Relaxed surfaces of Ca2RuO4 (Pbca)

Miller indices refer to the conventional cell with roughly a = 5.4 Å, b = 5.6 Å, c = 11.8 Å. A slab's termination, or an adsorbate's site, needn't be the most stable one. Unless it was free, the lattice is the bulk crystal's, which may come from another functional.

A (113) slab (32 Ca, 64 O and 16 Ru atoms), relaxed in r2SCAN:
112
Lattice="7.8422 0 0 3.126 16.5234 0 0 0 25.7955" pbc="T T F"
O 2.285 0.943 7.801
O 1.891 6.389 7.841
O 3.704 9.19 7.843
O 3.516 14.478 7.957
O 7.564 12.808 8.121
O 5.871 4.6 8.158
O 5.683 10.929 8.437
O 7.993 2.927 8.538
Ca 3.647 5.312 8.506
Ca 5.284 13.397 8.536
Ca 8.128 5.214 8.562
Ca 1.718 8.411 8.57
Ru 2.121 2.534 8.664
O 9.593 10.953 8.8
Ca 9.731 13.376 8.775
O 4.211 2.466 8.921
Ca 5.572 8.432 8.864
Ru 3.689 10.721 8.909
Ru 7.509 11.148 8.919
Ru 6.104 2.924 8.984
Ca 3.715 16.349 8.983
Ca 4.246 0.096 9.129
O 6.494 1.069 9.704
O 7.521 9.196 9.686
O 2.196 4.161 9.934
O 3.715 12.355 10.03
O 5.717 15.198 9.985
O 4.349 6.88 10.062
O 8.94 15.019 10.194
O 7.704 6.506 10.409
O 4.507 9.706 10.396
O 1.892 1.425 10.483
O 5.955 3.598 10.748
O 7.782 11.777 10.715
O 2.025 8.309 10.876
Ca 3.756 2.689 11.244
Ca 7.997 2.535 11.323
Ca 9.802 10.734 11.348
O 4.296 0.478 11.415
Ru 7.927 8.136 11.438
Ru 9.383 16.431 11.425
Ca 5.791 5.773 11.514
Ru 3.946 8.189 11.514
Ru 5.474 16.355 11.533
Ca 1.854 5.717 11.556
O 3.504 15.859 11.553
Ca 6.121 10.542 11.751
Ca 7.85 13.721 11.831
Ca 3.964 13.646 11.882
O 5.938 8.089 12.043
O 8.119 9.667 12.639
O 6.629 1.37 12.717
O 3.595 6.598 12.72
O 9.872 12.598 12.684
O 6.073 14.825 12.753
O 8.483 4.142 12.867
O 3.546 9.454 12.929
O 9.081 15.294 13.043
O 2.156 0.998 13.112
O 8.433 6.997 13.075
O 5.4 12.225 13.079
O 3.91 3.929 13.157
O 6.09 5.506 13.752
Ca 3.348 16.473 13.913
Ca 5.908 3.054 14.044
Ca 7.304 16.398 13.964
Ca 2.332 7.879 14.24
O 3.808 14.26 14.242
Ru 8.083 5.406 14.282
Ca 6.237 7.822 14.281
Ru 9.681 13.764 14.262
Ca 2.226 2.862 14.447
Ru 4.101 5.46 14.357
O 7.732 13.118 14.38
Ru 5.772 13.688 14.371
Ca 4.031 11.06 14.473
Ca 8.272 10.906 14.552
O 2.161 5.287 14.919
O 6.073 9.998 15.048
O 4.247 1.818 15.08
O 10.136 12.171 15.312
O 7.521 3.889 15.4
O 4.324 7.089 15.387
O 6.215 15.099 15.602
O 7.679 6.715 15.734
O 0.471 1.241 15.765
O 9.437 14.921 15.811
O 1.99 9.434 15.862
O 4.507 4.399 16.109
O 5.535 12.526 16.091
Ca 7.782 13.5 16.666
Ru 5.924 10.671 16.811
Ca 3.597 13.77 16.812
Ru 4.519 2.448 16.876
Ru 8.339 2.875 16.887
Ca 6.456 5.163 16.932
O 7.817 11.129 16.875
Ca 2.297 0.22 17.02
O 2.435 2.642 16.996
Ru 9.908 11.061 17.132
Ca 2.469 5.185 17.226
Ca 3.9 8.382 17.233
Ca 6.745 0.199 17.259
Ca 8.381 8.283 17.29
O 4.035 10.669 17.258
O 6.346 2.666 17.358
O 6.158 8.995 17.638
O 4.465 0.788 17.675
O 3.797 15.641 17.838
O 8.325 4.405 17.952
O 2.295 7.206 17.954
O 9.744 12.653 17.994

A (120) slab (40 Ca, 80 O and 20 Ru atoms), relaxed in r2SCAN:
140
Lattice="11.631 0 0 0 12.1456 0 0 0 27.4144" pbc="T T F"
O 5.728 2.156 7.644
O 5.592 8.544 7.797
O 1.912 1.215 7.996
Ca 7.587 0.893 8.119
Ru 0.132 0.671 8.195
O 9.825 0.669 8.18
Ru 5.749 6.744 8.158
O 3.872 6.523 8.292
Ca 4.103 0.768 8.441
Ca 9.768 6.241 8.361
O 6.031 4.838 8.541
Ca 1.696 6.649 8.504
O 7.717 6.999 8.481
O 0.046 4.733 8.645
O 6.252 11.342 8.574
Ca 7.465 9.324 8.881
O 1.856 8.854 9.061
Ru 5.829 3.121 9.231
Ru 0.002 9.286 9.244
O 0.298 11.198 9.279
O 7.77 2.778 9.356
Ca 1.69 3.159 9.47
O 3.895 3.204 9.517
Ca 9.917 3.152 9.533
O 11.249 7.327 9.488
Ca 4.084 9.024 9.485
O 9.688 9.548 9.563
O 11.573 1.778 9.822
O 3.922 11.304 10.134
O 5.582 1.396 10.262
O 5.482 7.032 10.322
Ca 9.91 11.694 10.324
O 9.565 5.232 10.418
Ru 11.59 5.554 10.521
Ca 7.41 5.733 10.548
Ru 5.839 11.579 10.494
Ca 4.096 5.274 10.569
O 1.949 5.84 10.601
O 6.178 9.623 10.776
O 7.745 11.934 10.851
Ca 1.797 11.393 10.973
O 6.073 4.015 11.106
O 0.37 3.833 11.529
Ca 9.925 8.208 11.539
O 0.381 9.446 11.453
O 1.973 1.537 11.557
Ca 7.489 1.984 11.59
Ru 0.099 1.873 11.793
O 9.743 2.223 11.889
O 7.733 7.621 11.906
Ru 5.808 8.034 11.901
O 3.892 8.516 11.914
Ca 4.138 1.896 11.983
Ca 1.74 7.725 12.022
O 11.308 12.084 12.086
O 11.307 6.539 12.32
O 5.434 11.877 12.523
O 3.883 4.122 12.743
Ca 9.93 4.467 12.698
Ca 7.498 10.61 12.816
O 5.499 6.381 12.953
O 9.682 10.034 13.016
Ru 5.761 4.369 13.092
Ru 11.587 10.388 13.131
O 6.05 2.4 13.26
Ca 1.721 4.317 13.284
O 7.725 4.608 13.338
O 1.908 10.781 13.271
Ca 4.086 10.272 13.441
O 6.08 8.991 13.643
O 0.264 2.126 13.772
Ca 9.901 0.844 13.973
O 7.723 0.335 14.144
O 1.909 6.508 14.077
Ca 7.537 6.799 14.131
O 0.235 8.716 14.155
Ru 5.772 0.728 14.284
Ru 11.576 6.747 14.322
O 3.867 1.082 14.399
O 11.314 4.735 14.462
Ca 1.683 0.506 14.598
Ca 4.115 6.65 14.717
O 9.698 6.995 14.671
O 11.249 11.386 14.892
O 5.491 4.577 15.095
O 5.493 11.177 15.329
Ca 7.555 3.391 15.392
Ca 9.954 9.221 15.431
O 9.708 2.6 15.501
Ru 11.623 3.082 15.514
O 1.917 3.496 15.508
O 3.927 8.894 15.526
Ru 5.914 9.244 15.622
Ca 1.673 9.133 15.824
Ca 4.109 2.908 15.876
O 6.185 7.284 15.886
O 7.788 9.579 15.859
O 6.196 1.67 15.961
O 0.257 7.102 16.308
Ca 7.613 11.868 16.442
O 0.363 1.493 16.639
O 1.929 11.328 16.564
O 7.764 5.276 16.813
Ca 9.911 5.843 16.846
Ca 1.595 5.384 16.866
Ru 5.774 5.562 16.893
Ru 0.024 11.683 16.921
O 3.75 5.884 16.996
O 11.298 4.085 17.092
Ca 4.095 11.567 17.091
O 11.398 9.721 17.153
O 9.738 11.958 17.282
O 5.758 9.338 17.593
O 3.873 1.568 17.852
Ca 9.899 2.092 17.931
O 5.433 3.79 17.927
O 9.711 7.912 17.899
Ca 4.101 7.964 17.882
Ca 7.506 7.958 17.945
O 1.955 8.339 18.058
O 6.113 12.064 18.135
Ru 5.817 1.83 18.171
Ru 0.014 7.996 18.183
O 7.672 2.262 18.354
Ca 1.65 1.791 18.533
O 5.861 6.383 18.77
O 0.436 11.919 18.841
O 1.902 4.117 18.933
Ca 7.511 4.467 18.911
O 0.216 6.278 18.874
Ca 9.918 10.348 18.975
O 9.688 4.593 19.121
Ca 3.953 4.876 19.054
O 4.01 10.448 19.235
Ru 5.947 10.446 19.22
Ru 11.565 4.372 19.256
Ca 1.772 10.223 19.296
O 7.728 9.901 19.419
O 11.408 2.572 19.617
O 11.544 8.96 19.771

A (120) slab (40 Ca, 80 O and 20 Ru atoms), relaxed in r2SCAN:
140
Lattice="11.631 0 0 0 12.1456 0 0 0 27.4144" pbc="T T F"
O 5.726 2.138 7.644
O 5.599 8.539 7.782
O 1.89 1.234 7.958
O 9.819 0.6 8.132
Ca 7.596 0.892 8.098
Ru 5.747 6.733 8.126
Ru 0.12 0.649 8.165
O 3.868 6.507 8.258
Ca 4.062 0.802 8.445
Ca 9.759 6.258 8.375
O 6.033 4.827 8.521
Ca 1.706 6.655 8.509
O 7.716 6.992 8.481
O 6.247 11.344 8.606
O 0.042 4.749 8.678
Ca 7.467 9.284 8.9
O 1.863 8.846 9.092
Ru 5.836 3.122 9.222
O 7.776 2.759 9.341
Ru 0.009 9.279 9.258
O 0.306 11.196 9.266
Ca 1.689 3.137 9.46
O 3.899 3.2 9.502
O 11.247 7.32 9.525
Ca 4.108 8.987 9.51
Ca 9.907 3.176 9.568
O 9.691 9.533 9.576
O 11.54 1.766 9.774
O 3.921 11.304 10.113
O 5.577 1.383 10.253
O 5.454 7.067 10.3
Ca 9.914 11.691 10.301
O 9.555 5.254 10.436
Ru 11.591 5.564 10.535
Ru 5.838 11.572 10.483
Ca 4.103 5.285 10.552
O 1.951 5.848 10.61
Ca 7.389 5.787 10.572
O 6.167 9.653 10.759
O 7.749 11.932 10.839
Ca 1.797 11.371 10.973
O 6.084 4.025 11.097
O 1.974 1.538 11.477
O 0.372 3.825 11.478
O 0.38 9.449 11.467
Ca 7.491 1.976 11.579
Ca 9.936 8.217 11.57
Ru 0.099 1.857 11.758
O 9.74 2.223 11.872
O 7.738 7.667 11.936
Ru 5.804 8.03 11.942
Ca 4.133 1.897 11.979
Ca 1.746 7.732 12.033
O 3.885 8.505 11.962
O 11.313 12.084 12.06
O 11.312 6.523 12.325
O 5.438 11.865 12.468
O 3.888 4.119 12.733
Ca 9.917 4.451 12.71
Ca 7.512 10.58 12.787
O 5.52 6.372 12.994
O 9.699 10.051 13.044
Ru 5.768 4.369 13.082
O 6.055 2.396 13.242
Ru 11.602 10.402 13.151
Ca 1.718 4.31 13.259
O 7.726 4.616 13.338
O 1.906 10.8 13.293
Ca 4.097 10.274 13.458
O 0.278 2.07 13.719
O 6.093 9.046 13.695
Ca 9.912 0.842 13.956
O 7.722 0.316 14.122
O 1.91 6.5 14.076
Ca 7.533 6.806 14.156
O 0.239 8.721 14.173
Ru 5.786 0.714 14.264
Ru 11.583 6.747 14.333
O 3.884 1.065 14.371
O 11.336 4.745 14.421
Ca 1.697 0.536 14.627
Ca 4.102 6.665 14.705
O 9.703 6.997 14.682
O 11.254 11.397 14.946
O 5.497 4.593 15.09
Ca 7.562 3.384 15.382
Ca 9.949 9.219 15.436
O 5.497 11.178 15.354
O 9.7 2.611 15.453
Ru 11.619 3.086 15.472
O 1.922 3.449 15.479
O 3.924 8.892 15.542
Ru 5.914 9.259 15.657
Ca 4.12 2.899 15.845
Ca 1.675 9.14 15.835
O 6.196 1.667 15.948
O 6.187 7.291 15.936
O 7.789 9.578 15.938
O 0.268 7.091 16.318
Ca 7.612 11.891 16.441
O 1.934 11.33 16.576
O 0.352 1.463 16.656
Ca 1.573 5.328 16.843
O 7.766 5.268 16.805
Ru 5.775 5.552 16.88
Ca 9.918 5.831 16.863
Ru 0.022 11.69 16.931
O 3.74 5.862 16.978
O 11.269 4.049 17.116
Ca 4.098 11.571 17.114
O 11.392 9.733 17.161
O 9.737 11.958 17.302
O 5.724 9.351 17.64
O 3.876 1.584 17.839
Ca 4.091 7.94 17.847
Ca 9.924 2.129 17.905
O 5.432 3.796 17.89
O 9.714 7.916 17.913
Ca 7.504 7.979 17.955
O 1.96 8.357 18.074
O 6.121 12.066 18.149
Ru 5.825 1.837 18.157
Ru 0.02 7.995 18.192
O 7.679 2.27 18.323
Ca 1.651 1.833 18.515
O 5.857 6.368 18.736
O 0.431 11.917 18.809
O 1.901 4.124 18.934
Ca 7.522 4.462 18.905
O 0.217 6.289 18.893
Ca 3.944 4.858 19.039
Ca 9.877 10.314 18.97
O 9.684 4.609 19.157
Ru 5.935 10.467 19.25
Ru 11.563 4.384 19.289
Ca 1.781 10.224 19.317
O 4.003 10.517 19.283
O 7.705 9.882 19.456
O 11.414 2.578 19.633
O 11.542 8.979 19.77

A (211) slab (40 Ca, 80 O and 20 Ru atoms, net moment 2.1 μB), relaxed in r2SCAN with the first 52 atoms held:
140
Lattice="12.6485 0 0 -5.1909 11.8812 0 0 0 27.5094" pbc="T T F"
O 7.946 2.969 11.565
Ca 9.746 4.361 11.558
Ca 6.448 10.369 11.879
O 1.066 2.35 11.959
Ru 3.072 2.723 12.069
Ru 0.476 8.664 12.069
O 5.077 3.097 12.179
Ca 7.153 6.959 12.259
Ca 9.045 1.086 12.58
O 10.846 2.478 12.573
Ca 0.828 4.61 12.749
O 3.371 0.916 12.759
O 0.519 6.881 12.876
O -3.569 8.485 12.892
O 2.2 9.21 13.006
Ca -2.47 10.617 13.07
O 6.758 1.014 13.23
O 4.504 10.845 13.166
Ru 6.8 2.971 13.256
O 6.843 4.928 13.283
O 3.906 6.979 13.347
Ru 4.205 8.912 13.256
Ca -1.769 7.206 13.442
O 6.21 8.613 13.507
O -0.669 9.338 13.62
O -4.757 10.943 13.637
Ca 0.124 1.333 13.764
O 10.23 5.027 13.754
O 2.755 3.464 13.939
Ca 4.555 4.856 13.932
O 8.524 2.845 14.334
Ca 1.257 10.864 14.254
Ru 10.529 3.219 14.444
Ru 7.934 9.159 14.444
O -0.114 3.593 14.554
Ca 1.962 7.455 14.633
O 5.655 2.973 14.948
Ca 3.855 1.581 14.955
O 10.829 1.411 15.133
Ca 8.286 5.105 15.123
O 7.976 7.376 15.25
O 3.888 8.98 15.267
O -2.991 9.706 15.381
Ca 4.988 11.112 15.445
O -0.687 11.34 15.54
O 1.567 1.509 15.604
Ru 1.61 3.466 15.631
Ru -0.986 9.407 15.631
O 1.652 5.424 15.658
O -1.285 7.474 15.721
Ca 5.689 7.701 15.817
O 1.019 9.108 15.881
O 8.696 1.537 7.957
O 6.652 7.568 8.03
Ca 4.628 6.079 8.056
O 0.125 7.833 8.127
Ca 6.964 0.107 8.197
Ru 1.945 7.98 8.445
O 4.634 0.088 8.497
Ca 7.927 9.414 8.465
O 4.411 3.892 8.568
O 2.245 6.037 8.642
O 1.769 9.886 8.578
Ru 4.47 1.969 8.678
O 3.92 8.091 8.742
Ca 8.338 6.319 8.898
O -2.899 8.186 8.879
Ca 10.53 0.452 9.14
O 7.995 4.159 9.149
O 5.867 10.174 9.056
O 0.348 2.282 9.269
Ca 2.055 3.906 9.327
Ca -0.781 9.719 9.262
O 6.412 1.896 9.546
Ru 8.335 2.333 9.605
Ru 5.65 8.313 9.601
O 10.219 2.674 9.923
Ca -0.269 6.498 9.903
O 3.199 2.001 10.179
O 5.613 6.351 10.25
O 8.521 0.381 10.328
Ca 6.026 4.104 10.381
Ca 1.485 0.594 10.479
O 1.548 7.879 10.603
O 7.402 8.588 10.605
O -3.015 10.342 10.632
Ca 2.742 10.076 10.708
Ru -0.66 2.507 10.839
O -0.54 4.527 10.876
Ru -3.218 8.414 10.853
O 11.903 0.481 10.975
O 9.13 6.477 11.029
Ca 3.414 6.727 11.089
O -1.218 8.168 11.053
O 4.56 8.835 11.269
O 0.421 10.449 11.263
Ca 5.373 0.812 11.382
O 2.78 4.535 11.415
O 6.916 9.956 15.947
Ca 7.582 1.818 16.15
O 10.168 4.006 16.239
Ca -0.687 5.399 16.235
O 5.117 5.554 16.217
O 2.785 11.428 16.241
Ca -3.986 11.433 16.643
O 3.313 3.285 16.705
Ru 5.326 3.637 16.878
Ru 2.745 9.472 16.895
O 7.286 4.022 16.989
O 0.337 3.562 17.111
Ca 9.151 7.902 17.125
O 5.537 1.799 17.364
O 2.612 7.665 17.421
Ca 11.272 2.012 17.458
Ca 3.079 5.526 17.571
O -1.139 9.545 17.645
Ca 0.005 11.528 17.698
O 4.474 9.627 17.825
O 5.973 11.715 17.8
O 6.76 7.943 17.931
O 8.976 1.938 18.037
Ru 9.061 3.848 18.116
Ru 6.405 9.837 18.084
O 8.955 5.808 18.168
Ca 0.529 8.134 18.185
O 2.915 0.018 18.326
Ca 6.657 5.799 18.361
O 1.762 10.192 18.469
Ca 3.68 11.629 18.523
O 4.946 4.319 18.586
O -0.168 6.007 18.555
Ca 2.807 2.269 18.717
Ru -2.622 10.037 18.841
O 8.121 10.258 18.81
Ru 0.247 4.031 18.979
O 10.856 3.859 19.093
O 0.512 2.242 19.312
O 2.039 4.397 19.278
O -2.565 8.24 19.397
Ca -2.087 6.115 19.649

A (210) slab (40 Ca, 80 O and 20 Ru atoms), relaxed in r2SCAN with the first 50 atoms held:
140
Lattice="11.631 0 0 0 12.6485 0 0 0 27.9994" pbc="T T F"
O 6.159 3.943 11.758
O 11.287 10.268 11.758
O 3.905 2.237 11.88
O 1.911 8.562 11.88
O 0.344 3.388 12.018
O 5.472 9.712 12.018
O 3.905 5.624 12.361
O 1.911 11.949 12.361
Ca 9.923 6.019 12.625
Ca 7.523 12.344 12.625
Ru 5.815 5.667 12.787
Ru 0 11.991 12.787
Ca 1.708 5.315 12.949
Ca 4.108 11.639 12.949
O 7.726 5.71 13.213
O 9.72 12.034 13.213
O 6.159 1.622 13.556
O 11.287 7.946 13.556
O 9.72 2.772 13.694
O 7.726 9.097 13.694
O 0.344 1.066 13.816
Ca 7.523 3.422 13.833
O 5.472 7.391 13.816
Ca 9.923 9.746 13.833
Ru 0 3.072 14
Ru 5.815 9.396 14
Ca 4.108 2.721 14.166
O 11.287 5.077 14.184
Ca 1.708 9.045 14.166
O 6.159 11.401 14.184
O 1.911 3.371 14.306
O 3.905 9.695 14.306
O 5.472 4.522 14.443
O 0.344 10.846 14.443
O 3.905 0.434 14.787
O 1.911 6.758 14.787
Ca 9.923 0.828 15.05
Ca 7.523 7.153 15.05
Ru 5.815 0.476 15.212
Ru 0 6.8 15.212
Ca 1.708 0.124 15.375
Ca 4.108 6.448 15.375
O 7.726 0.519 15.638
O 9.72 6.843 15.638
O 11.287 2.755 15.982
O 6.159 9.079 15.982
O 7.726 3.906 16.119
O 9.72 10.23 16.119
O 5.472 2.2 16.241
O 0.344 8.524 16.241
O 1.898 9.941 8.119
Ca 7.672 10.248 8.245
O 11.507 11.869 8.168
Ca 3.979 9.52 8.284
Ru 0.043 9.987 8.321
O 9.739 9.701 8.534
O 6.039 11.883 8.561
O 11.459 5.627 8.775
O 5.567 5.301 8.924
O 7.721 6.994 8.948
Ru 11.575 0.925 8.992
O 9.596 0.837 9.099
Ru 5.811 7.107 9.107
Ca 9.926 7.341 9.106
Ca 7.378 1.026 9.17
O 6.066 9.159 9.261
Ca 4.066 0.509 9.397
O 1.836 0.788 9.431
Ca 1.757 6.751 9.443
O 3.887 7.532 9.366
O 11.478 2.819 9.453
O 5.5 2.262 9.608
O 0.271 8.469 9.575
O 3.885 10.882 10.045
O 1.969 4.586 10.145
Ru 0.042 4.52 10.25
Ca 7.515 4.977 10.243
Ru 5.78 10.897 10.337
Ca 9.934 11.411 10.282
Ca 4.173 4.148 10.394
Ca 1.716 10.602 10.552
O 7.739 10.949 10.599
O 9.705 4.609 10.737
O 11.258 0.422 11.166
O 6.213 6.803 11.205
O 7.714 1.652 11.309
Ca 9.911 2.293 11.326
O 9.71 7.952 11.317
O 0.313 6.243 11.379
Ca 7.533 8.62 11.421
O 5.498 12.583 11.388
Ca 1.661 1.605 11.63
Ru 5.795 1.944 11.583
Ru 11.623 8.248 11.59
Ca 4.119 7.906 11.77
Ca 9.934 4.562 16.229
Ru 5.808 4.22 16.41
Ru 11.61 10.523 16.417
Ca 7.477 10.863 16.369
Ca 1.718 3.847 16.578
O 6.128 6.224 16.62
O 11.313 12.532 16.611
O 3.894 4.515 16.682
Ca 4.096 10.174 16.673
O 1.898 10.816 16.69
O 0.398 5.664 16.795
O 5.443 12.045 16.834
O 3.89 7.858 17.262
O 1.924 1.518 17.399
Ca 7.531 1.866 17.447
Ca 9.989 8.319 17.605
Ca 4.118 1.056 17.717
Ru 11.596 1.57 17.662
Ru 5.857 7.947 17.75
Ca 1.699 7.49 17.756
O 7.784 7.88 17.854
O 9.7 1.585 17.954
O 6.085 3.999 18.424
O 11.316 10.205 18.391
O 5.661 9.648 18.547
O 9.702 4.935 18.633
Ca 7.572 5.715 18.556
O 7.652 11.676 18.569
Ca 9.881 11.957 18.602
O 0.25 3.308 18.739
Ca 1.563 11.439 18.83
Ca 4.11 5.126 18.894
Ru 11.626 5.36 18.893
O 3.781 11.631 18.901
Ru 5.76 11.542 19.008
O 1.906 5.474 19.052
O 11.381 7.166 19.075
O 5.644 6.84 19.225
O 0.224 0.583 19.437
O 3.924 2.766 19.465
Ru 5.858 2.479 19.678
Ca 9.794 2.948 19.715
O 5.693 0.598 19.832
Ca 1.856 2.217 19.753
O 7.713 2.527 19.879

A (114) slab (40 Ca, 80 O and 20 Ru atoms), relaxed in r2SCAN with the first 60 atoms held:
140
Lattice="7.8422 0 0 -1.0601 19.4976 0 0 0 28.5887" pbc="T T F"
O 5.656 14.292 11.825
O 1.957 7.091 11.884
Ca 1.811 4.564 12.063
Ca 5.729 4.561 12.065
O 1.875 16.504 12.134
O 1.184 13.818 12.177
Ru 0 6.938 12.426
Ru 3.921 6.938 12.426
O 6.658 0.058 12.674
O 4.907 16.87 12.717
Ca 2.113 9.316 12.786
Ca 6.031 9.313 12.788
O 5.885 6.786 12.967
O 1.126 19.082 13.026
O 0.644 2.818 13.108
O 3.609 5.142 13.333
O 4.014 2.344 13.46
Ca 0.017 12.315 13.548
Ca 3.941 12.317 13.546
O 3.527 14.555 13.583
Ru 1.563 15.117 13.593
Ru 5.484 15.117 13.593
O -0.401 15.679 13.603
Ca -0.815 17.917 13.639
Ca 3.109 17.919 13.637
O 0.172 8.392 13.726
O 0.577 5.595 13.852
O 3.542 7.919 14.078
O 6.143 3.951 14.218
O 2 11.152 14.159
Ca 2.073 1.421 14.399
Ca 5.997 1.424 14.397
O 5.37 10.678 14.511
O 6.061 13.364 14.468
Ru 0.265 3.798 14.759
Ru 4.186 3.798 14.759
O 1.942 16.416 15.008
Ca 2.375 6.173 15.122
Ca 6.299 6.176 15.12
O 1.251 13.731 15.051
O 2.229 3.646 15.301
O 5.312 15.942 15.36
O 3.77 19.176 15.441
O -0.047 2.002 15.667
O -0.702 18.702 15.793
Ca 0.285 9.178 15.88
Ca 4.203 9.175 15.882
O -0.129 11.415 15.916
Ru 1.828 11.977 15.926
Ru 5.749 11.977 15.926
O 3.785 12.54 15.936
Ca -0.547 14.78 15.971
Ca 3.371 14.777 15.973
O 4.358 5.253 16.059
O 4.763 2.455 16.186
O -0.114 4.779 16.411
O 6.186 8.012 16.493
O 2.487 0.811 16.552
Ca 1.281 17.782 16.731
Ca 5.199 17.779 16.733
O 2.089 0.273 7.752
O 5.8 3.88 8.478
O 1.862 5.682 8.557
O -0.16 8.806 8.615
Ru 2.083 1.782 8.808
O 0.094 2.222 8.794
O 4.167 1.576 8.943
O 3.588 8.621 8.891
Ca 3.145 18.711 8.918
Ca 3.639 4.596 9.026
Ca -0.492 18.6 8.97
Ru 6.02 2.112 9.092
Ca 0.186 4.498 9.054
O -0.055 11.78 9.293
Ca 1.646 7.615 9.509
O 6.462 0.131 9.647
O 1.389 17.327 9.564
Ca 5.554 7.778 9.665
O 5.643 10.212 9.723
O 4.733 17.026 9.837
Ru -0.272 10.011 9.994
Ru 3.682 10.03 10.066
O 2.254 3.205 10.269
O 1.779 0.45 10.496
O 1.661 9.882 10.55
Ca 5.861 12.321 10.538
Ca 1.578 12.141 10.741
O 4.354 5.98 10.757
O 5.846 2.58 10.921
O -0.18 5.463 11.139
O 7.231 8.29 11.089
O -0.711 17.688 11.24
Ru 5.17 18.288 11.205
O 3.205 18.864 11.216
Ca 3.752 1.581 11.339
O 3.763 11.716 11.254
Ca -0.219 15.534 11.299
Ca 3.722 15.565 11.253
Ru 1.267 18.225 11.261
Ca 0.02 1.507 11.377
O 4.213 8.716 11.647
O -0.528 11.099 11.802
O 2.343 10.249 16.654
O 1.966 7.531 16.94
Ru 0.549 0.66 17.097
Ru 4.422 0.683 17.118
Ca 6.591 2.997 17.389
O 6.17 13.232 17.407
O 5.528 10.608 17.465
O 6.373 0.53 17.629
Ca 2.485 3.116 17.633
O 1.654 12.885 17.722
O 0.051 16 17.749
O 3.081 18.413 17.884
Ca 0.525 6.186 18.179
Ca 4.006 6.226 18.156
Ca -0.098 11.43 18.235
Ca 3.584 11.575 18.172
Ru 5.988 8.591 18.278
O 0.019 9.126 18.274
O 3.63 15.462 18.284
O 0.567 2.035 18.425
Ru 2.096 8.94 18.406
O 4.072 8.511 18.501
O 0.128 18.83 18.463
O 2.305 5.036 18.627
O 4.001 1.611 18.715
Ca 5.821 14.971 18.79
O 6.217 6.819 18.925
Ca 1.53 14.792 19.011
O 5.736 17.272 18.965
O 2.074 10.464 19.45
Ru 3.719 17.143 19.468
Ru -0.162 17.111 19.56
Ca 5.879 19.486 19.789
O 1.758 16.939 19.86
Ca 1.842 19.409 19.881
O -0.408 15.369 20.27
O 3.901 18.635 20.555
O -0.33 18.35 20.921
